Relaxed structures: P21/m Nb2Se3(10-1) on P63/mmc Hf2S(0001)

2 cells of Nb2Se3(10-1) on 7 of Hf2S(0001), with [010] along [11-20]; the film is strained by +4.9% and −4.9% in the plane and +0.0% along its normal. The learned potential PET-MAD placed the film on the substrate, for up to three pairs of terminations. DFT then relaxed up to 6 Å on each side of the interface, with the rest of the substrate held and the rest of the film rigid, and the same atoms of each slab alone.

The interface (28 Hf, 16 Nb, 14 S and 24 Se atoms), relaxed in r2SCAN+rVV10:
82
Lattice="3.3657 0 0 -1.6829 20.4038 0 0 0 34.56" pbc="T T F"
S 1.681 2.911 6.665
S -0.002 5.826 6.665
S 1.681 8.741 6.665
S -0.002 11.655 6.665
S 1.681 14.57 6.665
S -0.002 17.485 6.665
S 1.681 20.4 6.665
Hf 0.001 1.94 8.2
Hf 1.684 4.855 8.2
Hf 0.001 7.77 8.2
Hf 1.684 10.685 8.2
Hf 0.001 13.6 8.2
Hf 1.684 16.515 8.2
Hf 0.001 19.43 8.2
Hf 1.683 0.971 10.61
Hf 0 3.886 10.61
Hf 1.683 6.801 10.61
Hf 0 9.716 10.61
Hf 1.683 12.63 10.61
Hf 0 15.545 10.61
Hf 1.683 18.46 10.61
S 1.679 2.911 12.342
S -0.008 5.838 12.339
S 1.681 8.751 12.378
S 0.004 11.648 12.37
S 1.69 14.571 12.354
S 0.007 17.486 12.383
S -1.68 20.399 12.399
Hf 1.685 1.009 14.134
Hf -0.013 3.895 14.059
Hf 1.664 6.787 14.093
Hf -0.001 9.716 14.146
Hf 1.692 12.633 14.097
Hf 0.015 15.525 14.102
Hf 1.698 18.444 14.154
Hf 1.659 4.813 16.394
Hf -0.046 7.678 16.435
Hf 0.02 13.569 16.447
Hf 0.014 2.112 16.526
Hf 1.684 10.724 16.5
Hf 1.715 16.285 16.51
Hf 0.045 19.508 16.504
Se 1.616 8.61 18.285
Se 1.764 18.308 18.307
Se 1.769 1.109 18.438
Se -0.103 5.569 18.549
Se 0.011 11.63 18.469
Se 0.048 15.562 18.689
Nb 1.556 3.615 19.057
Nb 1.728 13.671 19.07
Nb -1.517 20.185 20.069
Nb -0.085 7.959 20.189
Nb 1.67 10.325 20.17
Nb 0.113 17.945 20.316
Nb -0.236 4.687 21.107
Nb 0.112 14.659 21.202
Se 1.427 2.826 21.514
Se 1.787 12.767 21.505
Se 1.481 6.643 21.917
Se 0.17 19.934 21.915
Se -0.012 9.771 21.961
Se 1.824 16.673 22.007
Se 2.784 4.39 24.288
Se 0.259 14.592 24.288
Se 0.645 1.204 24.453
Se 1.487 11.406 24.453
Se -0.445 8.389 24.671
Se 0.396 18.591 24.671
Nb 1.216 6.446 24.926
Nb -1.308 16.648 24.926
Nb 0.943 3.113 26.099
Nb 1.785 13.315 26.099
Nb 2.315 0.612 26.268
Nb -0.209 10.813 26.268
Nb -0.419 7.475 26.996
Nb 0.423 17.676 26.996
Se 1.24 5.594 27.427
Se -1.284 15.796 27.427
Se 1.37 9.378 27.846
Se -1.155 19.58 27.846
Se 2.625 2.511 27.952
Se 0.101 12.713 27.952

The strained slab of P21/m Nb2Se3(10-1) alone (16 Nb and 24 Se atoms), relaxed in r2SCAN+rVV10:
40
Lattice="3.3657 0 0 -1.6829 20.4038 0 0 0 23.04" pbc="T T F"
Se 1.481 8.53 6.716
Se -1.043 18.731 6.716
Se 2.705 1.623 6.791
Se 0.18 11.825 6.791
Se 2.831 5.398 7.252
Se 0.306 15.6 7.252
Nb 1.114 3.491 7.681
Nb 1.956 13.693 7.681
Nb 0.865 0.216 8.424
Nb 1.706 10.418 8.424
Nb -0.206 7.885 8.569
Nb 0.635 18.087 8.569
Nb 2.853 4.544 9.746
Nb 0.33 14.746 9.746
Se 1.15 2.602 10.04
Se 1.992 12.804 10.04
Se 0.025 9.79 10.229
Se 0.867 19.992 10.229
Se 1.271 6.579 10.37
Se -1.253 16.78 10.37
Se 2.806 4.426 12.656
Se 0.282 14.628 12.656
Se 0.668 1.24 12.82
Se 1.51 11.442 12.82
Se -0.423 8.425 13.039
Se 0.419 18.627 13.039
Nb 1.239 6.482 13.293
Nb -1.285 16.684 13.293
Nb 0.966 3.149 14.467
Nb 1.808 13.351 14.467
Nb 2.338 0.648 14.636
Nb -0.187 10.85 14.636
Nb -0.396 7.511 15.364
Nb 0.445 17.713 15.364
Se 1.263 5.63 15.795
Se -1.261 15.832 15.795
Se 1.393 9.415 16.214
Se -1.132 19.616 16.214
Se 2.648 2.548 16.32
Se 0.123 12.75 16.32
